Relaxed structures from a DFT study of these cases:
- W in place of one Al atom in the top plane of the Al(111) surface
- W in place of one Al atom 2.4 Å below the Al(111) surface
- W in place of one Al atom 4.7 Å below the Al(111) surface

They can include metastable forms, forms that only their symmetry keeps from distorting, and reference structures, such as a clean host or a free molecule. Many lattices were held, and may come from another functional. Learned potentials proposed many of the starting structures, and made any amorphous part.

A slab (41 Al and 1 W atoms), relaxed in rev-vdW-DF2 with the first 14 atoms held:
42
Lattice="7.553 0 0 -3.7765 6.5411 0 0 0 25.2" pbc="T T F"
Al 4.316 0.623 5.5
Al -0.54 1.557 5.5
Al 2.158 2.492 5.5
Al 4.856 3.426 5.5
Al 0 4.361 5.5
Al 2.697 5.295 5.5
Al -2.158 6.23 5.5
Al 5.935 0.311 7.831
Al 1.079 1.246 7.831
Al 3.776 2.18 7.831
Al -1.079 3.115 7.831
Al 1.618 4.049 7.831
Al 4.316 4.984 7.831
Al -0.54 5.918 7.831
Al 0 0 10.146
Al 2.699 0.937 10.14
Al 5.392 1.869 10.14
Al 0.542 2.804 10.134
Al 3.239 3.736 10.14
Al -1.619 4.671 10.134
Al 1.078 5.608 10.134
Al 4.342 0.629 12.507
Al -0.557 1.582 12.528
Al 2.151 2.468 12.507
Al 4.839 3.446 12.507
Al 0 4.361 12.478
Al 2.686 5.268 12.527
Al -2.127 6.234 12.528
Al 5.952 0.324 14.859
Al 1.08 1.226 14.859
Al 3.777 2.182 14.913
Al -1.119 3.171 14.851
Al 1.59 3.988 14.85
Al 4.297 4.995 14.858
Al -0.471 5.926 14.851
W 0 0.001 16.93
Al 2.636 0.88 17.276
Al 5.474 1.843 17.276
Al 0.548 2.747 17.253
Al 3.219 3.819 17.275
Al -1.673 4.693 17.252
Al 1.123 5.643 17.253

A slab (41 Al and 1 W atoms), relaxed in rev-vdW-DF2 with the first 14 atoms held:
42
Lattice="7.553 0 0 -3.7765 6.5411 0 0 0 25.2" pbc="T T F"
Al 4.316 0.623 5.5
Al -0.54 1.557 5.5
Al 2.158 2.492 5.5
Al 4.856 3.426 5.5
Al 0 4.361 5.5
Al 2.697 5.295 5.5
Al -2.158 6.23 5.5
Al 5.935 0.311 7.831
Al 1.079 1.246 7.831
Al 3.776 2.18 7.831
Al -1.079 3.115 7.831
Al 1.618 4.049 7.831
Al 4.316 4.984 7.831
Al -0.54 5.918 7.831
Al 2.69 0.939 10.109
Al 5.395 1.87 10.094
Al -1.612 4.678 10.108
Al 3.778 6.534 10.105
Al 0.538 2.796 10.162
Al 3.246 3.74 10.16
Al 1.071 5.617 10.162
Al 4.257 0.71 12.454
Al -0.581 1.469 12.45
Al 2.091 2.505 12.545
Al 4.954 3.44 12.45
Al 0.039 4.418 12.543
Al 2.724 5.24 12.544
Al -2.157 6.234 12.544
Al 5.926 0.272 14.796
Al 3.743 2.22 14.794
Al -1.033 3.134 14.791
W 1.619 4.056 14.815
Al 1.077 1.281 14.882
Al 4.291 4.974 14.882
Al -0.509 5.912 14.881
Al 5.399 1.877 17.117
Al 0.55 2.886 17.226
Al 3.173 3.715 17.227
Al 1.145 5.57 17.227
Al 0.019 0.071 17.282
Al 2.748 0.899 17.28
Al -1.675 4.663 17.276

A slab (41 Al and 1 W atoms), relaxed in rev-vdW-DF2 with the first 14 atoms held:
42
Lattice="7.553 0 0 -3.7765 6.5411 0 0 0 25.2" pbc="T T F"
Al 4.316 0.623 5.5
Al -0.54 1.557 5.5
Al 2.158 2.492 5.5
Al 4.856 3.426 5.5
Al 0 4.361 5.5
Al 2.697 5.295 5.5
Al -2.158 6.23 5.5
Al 5.935 0.311 7.831
Al 1.079 1.246 7.831
Al 3.776 2.18 7.831
Al -1.079 3.115 7.831
Al 1.618 4.049 7.831
Al 4.316 4.984 7.831
Al -0.54 5.918 7.831
Al 2.742 0.955 10.139
Al 5.393 1.819 10.139
Al 0.539 2.804 10.143
Al 3.201 3.8 10.072
Al -1.658 4.611 10.073
Al 1.037 5.632 10.141
Al -3.706 6.54 10.072
W 4.317 0.624 12.431
Al 4.86 3.393 12.429
Al 2.666 5.308 12.43
Al -2.131 6.252 12.43
Al -0.573 1.546 12.481
Al 2.184 2.469 12.479
Al 0.007 4.395 12.482
Al 5.879 0.266 14.705
Al 3.842 2.158 14.704
Al 4.316 4.985 14.706
Al -0.553 5.992 14.706
Al 0.982 1.239 14.779
Al -1.041 3.205 14.781
Al 1.674 3.973 14.778
Al 7.526 0.005 17.122
Al 2.7 0.929 17.097
Al 5.382 1.879 17.096
Al 0.54 2.809 17.13
Al 3.254 3.727 17.12
Al -1.611 4.702 17.122
Al 1.087 5.619 17.096
